Relaxed point defects in Ti2Sn3O10 (Cmm2)

Each is one defect in a periodic cell, named by the atoms that it adds and removes. Nearby atoms may have rearranged, and its site needn't be the most stable one. Unless it was free, the lattice is the bulk crystal's, which may come from another functional.

Fe in place of one Ti atom (FeO80Sn24Ti15, atomic moments summing to 1.9 μB), loosely relaxed in r2SCAN:
120
Lattice="6.6335 -6.6432 0 -6.6335 -6.6432 0 0 0 -15.5515" pbc="T T T"
O 0 -12.043 -14.037
Sn -0.001 -9.968 -14.033
O -3.317 -8.72 -14.037
O 3.316 -8.72 -14.037
O 0 -7.888 -14.037
Sn -3.321 -6.642 -14.032
Sn 3.321 -6.643 -14.033
O 0 -5.398 -14.038
O -3.317 -4.565 -14.038
O 3.317 -4.565 -14.039
Sn -0.001 -3.316 -14.031
O 0 -1.241 -14.036
O -1.347 -9.968 -12.492
O 1.346 -9.968 -12.493
Ti -6.633 -6.642 -12.518
O -4.663 -6.641 -12.49
O -1.967 -6.642 -12.497
Ti 0 -6.641 -12.53
O 1.967 -6.641 -12.497
O 4.663 -6.641 -12.492
Ti -3.317 -3.322 -12.53
O -1.348 -3.32 -12.492
O 1.347 -3.32 -12.493
Ti 3.316 -3.32 -12.529
O -0.001 -12.021 -10.98
O -3.309 -8.693 -10.996
O 3.306 -8.693 -10.995
O 0 -7.915 -10.988
O 0 -5.373 -10.986
O -3.31 -4.591 -10.994
O 3.308 -4.591 -10.994
O -0.001 -1.268 -10.987
Sn 0 -9.968 -10.924
Sn -3.309 -6.642 -10.928
Sn 3.311 -6.642 -10.929
Sn 0 -3.321 -10.924
Sn 3.318 -9.962 -9.365
Sn -0.004 -6.646 -9.354
Sn 3.316 -3.319 -9.365
O -1.27 -9.984 -9.304
O 1.269 -9.986 -9.303
O -4.588 -6.644 -9.319
O -2.054 -6.643 -9.301
O 2.05 -6.643 -9.299
O 4.583 -6.644 -9.32
O -1.27 -3.299 -9.306
O 1.269 -3.298 -9.305
Sn -0.004 -0.009 -9.335
Ti 0 -10.023 -7.784
O -3.324 -8.639 -7.761
O 3.322 -8.638 -7.762
Ti -3.357 -6.642 -7.797
Ti 3.336 -6.642 -7.802
O 0 -5.315 -7.753
O -3.326 -4.647 -7.763
O 3.323 -4.648 -7.763
Ti 0 -3.296 -7.781
O -0.002 -11.997 -7.72
O 0 -7.966 -7.749
O -0.002 -1.288 -7.715
O -1.329 -9.965 -6.381
O 1.327 -9.965 -6.381
O -4.722 -6.642 -6.374
O -2.03 -6.643 -6.379
O 2.03 -6.643 -6.378
O 4.725 -6.642 -6.37
O -1.33 -3.323 -6.381
O 1.328 -3.323 -6.381
Ti -3.316 -9.963 -6.341
Ti 3.316 -9.963 -6.341
Ti -0.008 -6.655 -6.346
Fe 6.623 -6.648 -6.317
O -0.001 -12.045 -4.858
O -0.001 -1.244 -4.859
Sn -0.001 -9.983 -4.805
O -3.323 -8.694 -4.814
O 3.321 -8.694 -4.813
O -0.001 -7.92 -4.818
Sn -3.349 -6.642 -4.794
Sn 3.35 -6.642 -4.795
O -0.002 -5.367 -4.817
O -3.323 -4.591 -4.814
O 3.322 -4.591 -4.813
Sn -0.001 -3.309 -4.806
O -1.287 -9.985 -3.192
O 1.285 -9.987 -3.192
O -4.608 -6.642 -3.175
O -2.032 -6.643 -3.194
Sn 0 -6.64 -3.183
O 2.032 -6.643 -3.195
O 4.606 -6.642 -3.175
Sn -3.317 -3.321 -3.175
O -1.286 -3.299 -3.192
O 1.285 -3.299 -3.192
Sn 3.316 -3.321 -3.175
Sn -0.001 0.001 -3.196
Sn -0.001 -9.967 -1.587
Sn -3.308 -6.643 -1.585
Sn 3.307 -6.643 -1.585
Sn -0.001 -3.318 -1.587
O 0 -12.02 -1.538
O -3.309 -8.696 -1.533
O 3.308 -8.696 -1.532
O 0 -7.912 -1.538
O 0 -5.372 -1.536
O -3.308 -4.589 -1.532
O 3.307 -4.589 -1.532
O 0 -1.264 -1.539
Ti 0 -13.284 -0.008
O -1.347 -9.966 -0.024
O 1.346 -9.966 -0.025
Ti 3.316 -9.964 -0.002
O -4.661 -6.643 -0.026
O -1.968 -6.643 -0.019
Ti -0.001 -6.643 -0.003
O 1.967 -6.643 -0.019
O 4.661 -6.643 -0.027
O -1.347 -3.318 -0.023
O 1.346 -3.318 -0.024
Ti 3.316 -3.321 -0.002

Fe in place of one Ti atom (FeO160Sn48Ti31, charge +2, atomic moments summing to 3.8 μB), loosely relaxed in r2SCAN:
240
Lattice="0 13.2865 0 -13.267 6.6432 0 0 0 15.5515" pbc="T T T"
Ti 0 0 0.002
Ti -3.312 3.319 -0.001
Ti -6.633 6.641 0.002
Ti 0 6.639 0.001
Ti -9.954 9.962 -0.001
Ti -3.319 9.962 0.001
Ti -6.633 13.284 0.002
Ti -9.948 16.605 0.001
O 0 1.242 1.52
O -3.31 2.076 1.523
Sn -6.63 3.319 1.523
Sn 0 3.319 1.528
O -3.31 4.562 1.523
O -6.635 5.397 1.521
O 0 5.397 1.52
Sn -9.95 6.64 1.523
Sn -3.316 6.641 1.523
O -6.632 7.885 1.52
O 0 7.883 1.519
O -9.957 8.719 1.523
O -3.317 8.718 1.519
Sn -6.636 9.962 1.523
Sn 0 9.962 1.521
O -9.956 11.205 1.523
O -3.317 11.206 1.519
O -6.633 12.04 1.52
O -0.001 12.042 1.52
Sn -9.95 13.284 1.523
Sn -3.316 13.283 1.523
O -6.634 14.528 1.52
O -9.95 15.361 1.519
O -9.949 17.849 1.519
Ti -3.309 3.319 3.019
Ti -6.633 6.641 3.023
Ti 0 6.647 3.017
Ti -9.958 9.962 3.019
Ti -3.318 9.962 3.021
Ti -6.634 13.284 3.023
Ti 0 13.278 3.018
Ti -9.949 16.605 3.02
O -5.275 3.32 3.065
O -1.343 3.319 3.074
O -11.3 6.641 3.062
O -8.605 6.649 3.065
O -4.662 6.632 3.066
O -1.967 6.64 3.062
O -11.924 9.963 3.074
O -7.991 9.962 3.065
O -5.288 9.963 3.062
O -1.347 9.962 3.061
O -11.3 13.283 3.062
O -8.605 13.275 3.065
O -4.662 13.292 3.065
O -1.967 13.285 3.062
O -11.92 16.606 3.061
O -7.979 16.605 3.062
O 0.001 1.282 4.565
O -3.289 2.052 4.579
Sn -6.629 3.319 4.623
Sn 0 3.319 4.644
O -3.286 4.586 4.58
O -6.635 5.368 4.562
O -0.001 5.356 4.565
Sn -9.955 6.643 4.627
Sn -3.312 6.638 4.627
O -6.632 7.914 4.562
O 0.001 7.907 4.564
O -9.979 8.695 4.579
O -3.314 8.689 4.562
Sn -6.638 9.962 4.623
Sn 0 9.962 4.623
O -9.979 11.229 4.58
O -3.312 11.236 4.561
O -6.633 12.011 4.562
O -0.001 12.017 4.564
Sn -9.955 13.281 4.627
Sn -3.312 13.287 4.627
O -6.633 14.557 4.562
O -9.955 15.332 4.561
O -9.953 17.879 4.561
Sn 0 0.02 6.179
O -5.363 3.321 6.248
Sn -3.314 3.319 6.2
O -11.225 6.645 6.25
O -8.681 6.642 6.246
Sn -6.633 6.641 6.185
O -4.586 6.639 6.246
Sn 0 6.616 6.18
Sn -9.953 9.962 6.2
O -7.904 9.961 6.248
O -5.358 9.964 6.242
Sn -3.31 9.963 6.182
O -1.267 9.961 6.249
O -8.68 13.285 6.246
Sn -6.633 13.284 6.185
O -4.586 13.283 6.246
O -2.042 13.292 6.25
O -12 16.607 6.249
Sn -9.956 16.605 6.181
O -7.909 16.604 6.242
O -1.231 3.316 6.326
O -2.042 6.637 6.25
O -12.036 9.962 6.326
O -11.225 13.278 6.25
Ti -6.61 9.963 7.739
Ti 0 9.954 7.75
Ti -6.657 16.605 7.739
O -3.322 1.993 7.796
Fe 0 3.307 7.76
O -3.319 4.645 7.796
O -0.001 5.243 7.788
O -6.637 5.314 7.792
Ti -9.947 6.629 7.753
Ti -3.319 6.654 7.754
O 0.001 7.933 7.789
O -13.265 8.045 7.783
O -6.63 7.968 7.792
O -9.946 8.635 7.796
O -3.316 8.639 7.791
O -9.946 11.288 7.796
O -3.314 11.286 7.791
O -6.631 11.957 7.792
O -0.001 11.994 7.788
Ti -9.947 13.296 7.754
Ti -3.32 13.273 7.754
O -6.635 14.611 7.792
O -9.953 15.282 7.791
O -9.951 17.929 7.79
O -1.264 3.315 9.079
O -12.002 9.961 9.079
O -5.313 3.32 9.181
Ti -3.388 3.321 9.206
O -11.284 6.643 9.17
O -8.628 6.643 9.177
Ti -6.633 6.641 9.222
O -4.639 6.639 9.177
O -1.985 6.637 9.17
Ti 0.001 6.63 9.231
Ti -9.878 9.964 9.206
O -7.953 9.961 9.181
O -5.308 9.963 9.176
Ti -3.317 9.963 9.225
O -1.319 9.962 9.171
O -11.282 13.278 9.17
O -8.627 13.283 9.177
Ti -6.634 13.284 9.222
O -4.639 13.285 9.177
O -1.983 13.289 9.17
Ti 0 13.267 9.241
O -11.948 16.607 9.171
Ti -9.95 16.606 9.225
O -7.959 16.605 9.176
O -3.28 2.058 10.723
Sn 0 3.316 10.748
O -3.278 4.581 10.722
O -6.635 5.371 10.739
O -0.001 5.358 10.733
O -13.265 7.92 10.735
O -6.632 7.911 10.739
O 0.001 7.894 10.733
O -9.989 8.7 10.722
O -3.312 8.693 10.738
O -9.987 11.224 10.722
O -3.311 11.233 10.739
O -6.633 12.014 10.739
O -0.001 12.023 10.735
O -6.634 14.555 10.739
O -9.956 15.336 10.739
O -9.954 17.876 10.739
Sn -9.956 6.644 10.761
Sn -3.311 6.638 10.761
Sn -6.62 9.962 10.771
Sn 0 9.955 10.762
Sn -9.955 13.281 10.761
Sn -3.311 13.288 10.761
Sn -6.646 16.606 10.771
Sn 0 0.006 12.395
O -5.338 3.32 12.362
Sn -3.309 3.319 12.382
O -1.282 3.318 12.36
O -11.243 6.642 12.367
Sn -6.634 6.641 12.386
O -4.603 6.63 12.365
O -2.024 6.637 12.367
Sn 0 6.635 12.392
O -8.664 6.652 12.365
O -11.984 9.963 12.36
Sn -9.957 9.962 12.382
O -7.928 9.962 12.362
O -5.342 9.963 12.375
Sn -3.314 9.962 12.388
O -1.287 9.961 12.363
O -11.242 13.278 12.367
O -8.664 13.275 12.365
Sn -6.633 13.284 12.386
O -4.602 13.293 12.365
O -2.024 13.288 12.367
O -11.98 16.606 12.363
Sn -9.952 16.605 12.388
O -7.925 16.605 12.375
O 0.001 1.272 14.026
O -3.312 2.05 14.021
Sn -6.627 3.319 13.974
Sn 0 3.32 13.977
O -3.311 4.587 14.021
O -6.633 5.371 14.024
O 0 5.368 14.024
Sn -9.95 6.642 13.973
Sn -3.316 6.64 13.973
O -6.633 7.91 14.024
O 0.001 7.909 14.024
O -9.955 8.693 14.021
O -3.314 8.691 14.024
Sn -6.639 9.962 13.974
Sn 0 9.963 13.972
O -9.954 11.231 14.021
O -3.313 11.233 14.024
O -6.634 12.014 14.024
O -0.001 12.016 14.025
Sn -9.95 13.283 13.973
Sn -3.316 13.285 13.973
O -6.633 14.554 14.024
O -9.953 15.335 14.024
O -9.952 17.876 14.024
O -5.281 3.319 15.535
O -1.347 3.32 15.536
O -11.299 6.641 15.533
O -8.603 6.643 15.533
O -4.664 6.637 15.533
O -1.968 6.639 15.533
O -11.92 9.963 15.536
O -7.985 9.962 15.535
O -5.288 9.962 15.532
O -1.347 9.962 15.532
O -11.298 13.282 15.533
O -8.603 13.281 15.533
O -4.664 13.286 15.533
O -1.968 13.285 15.533
O -11.92 16.606 15.532
O -7.978 16.605 15.532

Fe in place of one Ti atom (FeO160Sn48Ti31, charge -1, atomic moments summing to 4.9 μB), loosely relaxed in r2SCAN:
240
Lattice="0 13.2865 0 -13.267 6.6432 0 0 0 15.5515" pbc="T T T"
O 0 1.244 1.512
O -3.318 2.076 1.51
Sn -6.633 3.322 1.518
Sn 0 3.322 1.517
O -3.318 4.567 1.51
O -6.633 5.399 1.512
O 0 5.399 1.512
Sn -9.949 6.643 1.518
Sn -3.317 6.643 1.518
O -6.634 7.888 1.512
O 0 7.889 1.511
O -9.948 8.719 1.51
O -3.318 8.72 1.512
Sn -6.634 9.965 1.518
Sn 0 9.965 1.519
O -9.949 11.21 1.51
O -3.319 11.209 1.512
O -6.633 12.042 1.512
O 0 12.04 1.511
Sn -9.949 13.287 1.518
Sn -3.317 13.286 1.518
O -6.633 14.531 1.512
O -9.948 15.364 1.512
O -9.948 17.853 1.512
Ti 0 0.002 3.025
Ti -3.314 3.322 3.023
Ti -6.633 6.643 3.021
Ti 0 6.641 3.025
Ti -9.953 9.965 3.023
Ti -3.317 9.965 3.022
Ti -6.633 13.286 3.021
Ti -9.949 16.608 3.022
O -5.288 3.322 3.053
O -1.348 3.322 3.052
O -11.295 6.64 3.054
O -8.6 6.64 3.052
O -4.666 6.647 3.052
O -1.971 6.647 3.054
O -11.918 9.965 3.052
O -7.979 9.965 3.053
O -5.287 9.965 3.056
O -1.349 9.965 3.055
O -11.296 13.29 3.054
O -8.6 13.29 3.052
O -4.666 13.283 3.052
O -1.971 13.282 3.054
O -11.918 16.608 3.055
O -7.98 16.608 3.056
O 0.001 1.261 4.544
O -3.329 2.047 4.54
O -3.329 4.597 4.54
O -6.632 5.372 4.549
O 0 5.382 4.544
O -6.635 7.914 4.549
O -9.937 8.69 4.54
O -9.937 11.24 4.54
O -6.635 12.015 4.549
O -6.632 14.557 4.549
Sn -6.631 3.322 4.624
Sn 0 3.322 4.631
Sn -9.947 6.642 4.62
Sn -3.32 6.645 4.62
O 0 7.918 4.551
O -3.321 8.695 4.55
Sn -6.636 9.965 4.624
Sn 0 9.965 4.624
O -3.321 11.235 4.55
O 0 12.011 4.551
Sn -9.947 13.288 4.62
Sn -3.32 13.285 4.62
O -9.946 15.338 4.55
O -9.946 17.878 4.55
O -5.354 3.322 6.234
Sn -3.305 3.322 6.179
O -1.286 3.321 6.202
O -11.217 6.634 6.232
O -8.676 6.641 6.234
Sn -6.633 6.643 6.181
O -4.591 6.645 6.234
Sn 0 6.646 6.185
O -2.049 6.652 6.232
O -11.98 9.965 6.202
Sn -9.962 9.965 6.179
O -7.912 9.964 6.234
O -5.368 9.965 6.237
Sn -3.323 9.965 6.183
O -1.277 9.964 6.233
O -11.218 13.295 6.232
O -8.676 13.289 6.234
Sn -6.633 13.286 6.181
O -4.591 13.284 6.234
O -2.049 13.278 6.232
Sn 0 13.283 6.185
O -11.99 16.609 6.233
Sn -9.943 16.608 6.183
O -7.899 16.608 6.237
Fe 0 3.322 7.725
O 0 1.287 7.794
O -3.316 1.994 7.781
Ti -6.615 3.322 7.765
O -3.316 4.65 7.782
O -6.631 5.321 7.785
O 0 5.356 7.794
Ti -3.314 6.635 7.757
Ti -9.952 6.651 7.757
O -6.635 7.965 7.785
O 0 7.982 7.781
O -9.95 8.636 7.782
O -3.321 8.641 7.786
Ti -6.652 9.965 7.765
Ti 0 9.965 7.757
O -9.951 11.293 7.781
O -3.321 11.289 7.786
O 0 11.948 7.781
O -6.635 11.965 7.785
Ti -9.953 13.278 7.757
Ti -3.314 13.295 7.757
O -6.632 14.608 7.785
O -9.945 15.283 7.786
O -9.946 17.932 7.786
Ti 0.001 0.021 9.198
O -5.309 3.322 9.173
Ti -3.257 3.322 9.215
O -1.35 3.321 9.217
O -11.264 6.637 9.178
O -8.622 6.64 9.174
Ti -6.633 6.643 9.212
O -4.644 6.647 9.174
O -2.003 6.649 9.178
Ti 0 6.622 9.198
O -11.917 9.965 9.217
Ti -10.009 9.965 9.215
O -7.958 9.965 9.173
O -5.312 9.965 9.173
Ti -3.318 9.965 9.21
O -1.329 9.965 9.174
O -11.264 13.292 9.178
O -8.622 13.289 9.174
Ti -6.633 13.286 9.212
O -4.644 13.284 9.174
O -2.002 13.281 9.178
O -11.938 16.608 9.174
Ti -9.949 16.608 9.21
O -7.955 16.608 9.173
O 0.001 1.26 10.747
Sn 0 3.322 10.746
O -6.632 5.374 10.743
O 0 5.383 10.747
O -6.634 7.912 10.743
O 0 7.925 10.748
O -3.322 8.696 10.742
O -3.322 11.233 10.742
O -6.634 12.018 10.743
O 0 12.005 10.748
O -6.633 14.555 10.743
O -9.945 15.339 10.742
O -9.945 17.877 10.742
O -3.332 2.046 10.754
Sn -6.622 3.322 10.756
O -3.333 4.597 10.754
Sn -9.945 6.642 10.763
Sn -3.321 6.644 10.763
O -9.934 8.689 10.754
Sn -6.644 9.965 10.756
Sn 0 9.965 10.762
O -9.934 11.241 10.754
Sn -9.946 13.288 10.762
Sn -3.321 13.285 10.762
O -5.344 3.321 12.375
Sn -3.315 3.322 12.382
O -1.288 3.321 12.371
O -11.236 6.636 12.373
O -8.658 6.639 12.375
Sn -6.633 6.643 12.382
O -4.608 6.648 12.375
O -2.03 6.65 12.373
Sn 0 6.656 12.377
O -11.979 9.965 12.371
Sn -9.951 9.965 12.382
O -7.923 9.965 12.375
O -5.348 9.965 12.368
Sn -3.321 9.965 12.381
O -1.293 9.964 12.376
O -11.236 13.293 12.373
O -8.658 13.291 12.375
Sn -6.633 13.286 12.382
O -4.608 13.281 12.375
O -2.03 13.28 12.373
Sn 0 13.274 12.377
O -11.974 16.609 12.376
Sn -9.946 16.608 12.381
O -7.918 16.608 12.368
O 0.001 1.265 14.021
O -3.317 2.051 14.026
Sn -6.634 3.322 13.97
Sn 0 3.322 13.968
O -3.317 4.592 14.026
O -6.633 5.374 14.025
O 0 5.378 14.021
Sn -9.95 6.642 13.972
Sn -3.317 6.644 13.972
O -6.634 7.912 14.025
O 0.001 7.915 14.028
O -9.95 8.694 14.026
O -3.32 8.696 14.025
Sn -6.632 9.965 13.97
Sn 0 9.965 13.971
O -9.95 11.235 14.026
O -3.32 11.233 14.026
O -6.633 12.017 14.025
O 0 12.014 14.028
Sn -9.95 13.287 13.972
Sn -3.317 13.285 13.972
O -6.633 14.556 14.025
O -9.946 15.34 14.026
O -9.946 17.877 14.025
Ti 0 0.002 15.548
O -5.287 3.321 15.529
Ti -3.316 3.321 15.549
O -1.348 3.322 15.528
O -11.296 6.642 15.53
O -8.602 6.642 15.53
Ti -6.633 6.643 15.549
O -4.665 6.644 15.53
O -1.97 6.644 15.53
Ti 0 6.641 15.548
O -11.919 9.964 15.528
Ti -9.951 9.965 15.549
O -7.979 9.965 15.529
O -5.287 9.965 15.53
Ti -3.316 9.965 15.55
O -1.348 9.965 15.531
O -11.296 13.288 15.53
O -8.602 13.287 15.53
Ti -6.633 13.286 15.549
O -4.665 13.286 15.53
O -1.97 13.285 15.53
O -11.918 16.608 15.531
Ti -9.95 16.608 15.55
O -7.98 16.608 15.53

Fe in place of one Ti atom (FeO160Sn48Ti31, charge +1, atomic moments summing to 2.9 μB), loosely relaxed in r2SCAN:
240
Lattice="0 13.2865 0 -13.267 6.6432 0 0 0 15.5515" pbc="T T T"
Ti 0 0.002 -0.001
Ti -6.633 6.643 0
Ti 0 6.641 -0.001
Ti -3.319 9.964 -0.001
Ti -6.633 13.286 -0.001
Ti -9.948 16.608 -0.001
O 0 1.244 1.516
O -3.31 2.078 1.518
Sn -6.631 3.322 1.52
Sn 0 3.322 1.525
O -3.31 4.564 1.518
O -6.634 5.399 1.516
O 0 5.399 1.516
Sn -9.95 6.643 1.52
Sn -3.316 6.644 1.52
O -6.633 7.887 1.516
O 0 7.886 1.515
O -9.956 8.722 1.519
O -3.317 8.721 1.515
Sn -6.636 9.965 1.52
Sn 0 9.965 1.518
O -9.956 11.208 1.518
O -3.318 11.208 1.515
O -6.632 12.042 1.516
O 0.001 12.044 1.515
Sn -9.95 13.287 1.52
Sn -3.316 13.285 1.52
O -6.634 14.531 1.516
O -9.949 15.364 1.515
O -9.95 17.852 1.515
Ti -3.309 3.322 3.019
Ti -6.633 6.643 3.022
Ti 0.001 6.65 3.017
Ti -9.957 9.965 3.019
Ti -3.318 9.965 3.02
Ti -6.633 13.286 3.022
Ti 0 13.28 3.017
Ti -9.948 16.608 3.02
O -5.276 3.322 3.06
O -1.343 3.322 3.07
O -11.3 6.645 3.058
O -4.662 6.635 3.061
O -1.967 6.641 3.058
O -8.605 6.651 3.061
O -11.923 9.965 3.07
O -7.991 9.965 3.06
O -5.288 9.965 3.058
O -1.347 9.965 3.057
O -11.299 13.285 3.057
O -8.605 13.278 3.061
O -4.662 13.295 3.061
O -1.967 13.288 3.058
O -11.92 16.608 3.057
O -7.978 16.608 3.058
O 0 1.285 4.559
O -3.289 2.055 4.574
Sn -6.628 3.322 4.62
Sn 0 3.322 4.641
O -3.289 4.588 4.574
O -6.634 5.371 4.557
O 0 5.359 4.559
Sn -9.954 6.645 4.624
Sn -3.312 6.641 4.624
O -6.633 7.916 4.557
O 0.001 7.909 4.56
O -9.978 8.698 4.574
O -3.314 8.692 4.556
Sn -6.639 9.965 4.62
Sn 0 9.965 4.621
O -9.977 11.231 4.574
O -3.314 11.238 4.556
O -6.633 12.014 4.556
O 0 12.021 4.56
Sn -9.954 13.284 4.624
Sn -3.312 13.289 4.624
O -6.633 14.559 4.556
O -9.953 15.335 4.556
O -9.952 17.881 4.556
Sn 0 0.026 6.179
O -5.362 3.322 6.243
Sn -3.312 3.322 6.198
O -11.223 6.648 6.244
O -8.68 6.644 6.241
Sn -6.633 6.643 6.182
O -4.587 6.643 6.241
O -2.043 6.639 6.244
Sn 0 6.617 6.179
Sn -9.955 9.965 6.198
O -7.904 9.964 6.243
O -5.359 9.965 6.236
Sn -3.311 9.965 6.179
O -1.267 9.964 6.243
O -11.223 13.281 6.244
O -8.68 13.286 6.241
Sn -6.633 13.286 6.182
O -4.586 13.286 6.241
O -2.043 13.292 6.244
O -11.999 16.609 6.243
Sn -9.956 16.608 6.179
O -7.908 16.608 6.237
O -1.23 3.321 6.321
O -12.037 9.965 6.321
Ti -6.611 9.965 7.739
Ti 0 9.964 7.749
Ti -6.655 16.608 7.739
O 0 1.393 7.781
O -3.321 1.997 7.793
Fe 0 3.32 7.762
O -3.321 4.647 7.793
O -6.636 5.317 7.789
O 0 5.25 7.782
Ti -9.948 6.631 7.754
Ti -3.318 6.655 7.754
O 0.001 7.936 7.785
O -6.631 7.969 7.789
O -9.945 8.64 7.793
O -3.315 8.643 7.787
O -9.945 11.289 7.793
O -3.315 11.287 7.787
O -6.631 11.96 7.789
O 0 11.994 7.785
Ti -9.949 13.298 7.754
Ti -3.318 13.275 7.754
O -6.636 14.613 7.789
O -9.951 15.286 7.787
O -9.951 17.93 7.787
O -1.262 3.321 9.079
O -12.005 9.965 9.078
Ti 0.001 0.002 9.223
O -5.314 3.322 9.179
Ti -3.386 3.322 9.197
O -11.279 6.646 9.171
O -8.628 6.644 9.175
Ti -6.633 6.643 9.216
O -4.639 6.642 9.175
O -1.987 6.641 9.17
Ti 0 6.639 9.222
Ti -9.88 9.965 9.197
O -7.952 9.965 9.179
O -5.309 9.965 9.174
Ti -3.316 9.965 9.219
O -1.318 9.965 9.169
O -11.279 13.283 9.171
O -8.627 13.285 9.175
Ti -6.633 13.286 9.216
O -4.639 13.288 9.175
O -1.987 13.29 9.171
O -11.948 16.608 9.169
Ti -9.95 16.608 9.219
O -7.958 16.608 9.174
O 0.001 1.28 10.734
O -3.281 2.06 10.722
Sn 0 3.321 10.744
O -3.282 4.583 10.722
O -6.634 5.373 10.739
O 0 5.363 10.734
O -6.633 7.914 10.739
O 0.001 7.9 10.732
O -9.985 8.703 10.722
O -3.312 8.695 10.739
O -9.985 11.226 10.722
O -3.313 11.234 10.739
O -6.632 12.016 10.739
O 0 12.029 10.732
O -6.634 14.557 10.739
O -9.954 15.338 10.739
O -9.954 17.878 10.739
Sn -9.955 6.646 10.758
Sn -3.312 6.641 10.758
Sn -6.62 9.965 10.767
Sn 0.001 9.964 10.758
Sn -9.955 13.283 10.758
Sn -3.312 13.289 10.758
Sn -6.646 16.608 10.767
Sn 0.001 0.005 12.388
O -5.339 3.322 12.362
Sn -3.309 3.322 12.379
O -1.283 3.321 12.358
O -11.241 6.647 12.367
Sn -6.633 6.643 12.383
O -4.602 6.634 12.365
O -2.025 6.639 12.367
Sn 0 6.638 12.387
O -8.664 6.653 12.365
O -11.984 9.965 12.358
Sn -9.957 9.965 12.379
O -7.927 9.965 12.362
O -5.343 9.964 12.375
Sn -3.314 9.965 12.385
O -1.286 9.964 12.363
O -11.241 13.282 12.367
O -8.664 13.277 12.365
Sn -6.633 13.286 12.383
O -4.602 13.295 12.365
O -2.025 13.291 12.367
O -11.98 16.608 12.363
Sn -9.952 16.608 12.385
O -7.924 16.608 12.375
O 0.001 1.273 14.023
O -3.312 2.053 14.02
Sn -6.627 3.322 13.973
Sn 0.001 3.322 13.973
O -3.312 4.59 14.019
O -6.633 5.374 14.022
O 0 5.37 14.022
Sn -9.95 6.644 13.972
Sn -3.316 6.642 13.972
O -6.634 7.913 14.022
O 0.001 7.912 14.022
O -9.954 8.696 14.02
O -3.314 8.694 14.022
Sn -6.639 9.965 13.973
Sn 0 9.965 13.972
O -9.954 11.233 14.019
O -3.314 11.235 14.022
O -6.633 12.017 14.022
O 0 12.018 14.022
Sn -9.95 13.286 13.972
Sn -3.316 13.287 13.972
O -6.633 14.556 14.022
O -9.952 15.338 14.022
O -9.952 17.878 14.022
O -5.281 3.321 15.533
Ti -3.312 3.321 15.549
O -1.347 3.322 15.533
O -11.298 6.645 15.531
O -8.603 6.645 15.531
O -4.664 6.641 15.531
O -1.968 6.641 15.531
O -11.92 9.964 15.533
Ti -9.954 9.965 15.549
O -7.985 9.965 15.533
O -5.288 9.964 15.53
O -1.347 9.965 15.53
O -11.298 13.285 15.531
O -8.602 13.284 15.531
O -4.664 13.289 15.531
O -1.968 13.288 15.531
O -11.919 16.608 15.53
O -7.978 16.608 15.53
